Relaxed structures: Fm-3m PbSe(100) on I4/mmm Ca4P2O(001)

1 cell of PbSe(100) on 1 of Ca4P2O(001), with [01-1] along [010]; the film is strained by +3.2% and +3.2% in the plane and −0.8% along its normal. The learned potential PET-MAD placed the film on the substrate, for up to three pairs of terminations. DFT then relaxed up to 6 Å on each side of the interface, with the rest of the substrate held and the rest of the film rigid, and the same atoms of each slab alone.

The interface (12 Ca, 3 O, 6 P, 8 Pb and 8 Se atoms), relaxed in r2SCAN+rVV10:
37
Lattice="4.4829 0 0 0 4.4829 0 0 0 57.6" pbc="T T F"
Ca 0.003 0.005 6.726
P 2.236 2.239 7.175
Ca 4.48 2.241 9.24
Ca 2.239 4.482 9.237
O 4.482 4.481 9.196
P 2.241 2.241 11.296
Ca 0 0 11.856
Ca 2.241 2.241 14.159
P 0 0 14.718
Ca 2.241 0 16.759
Ca 0 2.241 16.759
O 2.241 2.241 16.759
P 0 0 18.8
Ca 2.241 2.241 19.36
Ca 0 0 21.663
P 2.241 2.241 22.223
O 0 0 24.226
Ca 2.241 0 24.253
Ca 4.482 2.241 24.252
P 2.24 2.242 26.306
Ca 0.003 4.482 26.801
Pb 2.221 2.247 29.405
Se 0.102 4.451 29.573
Se 2.33 2.214 32.576
Pb 4.426 0.018 32.653
Pb 2.273 2.231 35.647
Se 0.032 4.472 35.647
Se 2.273 2.231 38.696
Pb 0.032 4.472 38.696
Pb 2.273 2.231 41.745
Se 0.032 4.472 41.745
Se 2.273 2.231 44.794
Pb 0.032 4.472 44.794
Pb 2.27 2.227 48.032
Se 0.019 4.456 48.008
Pb 0.027 0.002 50.848
Se 2.264 2.209 50.89

The strained slab of Fm-3m PbSe(100) alone (8 Pb and 8 Se atoms), relaxed in r2SCAN+rVV10:
16
Lattice="4.4829 0 0 0 4.4829 0 0 0 34.56" pbc="T T F"
Pb 2.127 2.265 6.642
Se 0.159 4.421 6.616
Se 2.334 2.196 9.494
Pb 0.036 4.464 9.486
Pb 2.26 2.23 12.701
Se 0.019 4.471 12.701
Se 2.26 2.23 15.75
Pb 0.019 4.471 15.75
Pb 2.26 2.23 18.799
Se 0.019 4.471 18.799
Se 2.26 2.23 21.848
Pb 0.019 4.471 21.848
Pb 2.257 2.227 25.086
Se 0.006 4.455 25.063
Pb 0.014 0.001 27.902
Se 2.251 2.209 27.944
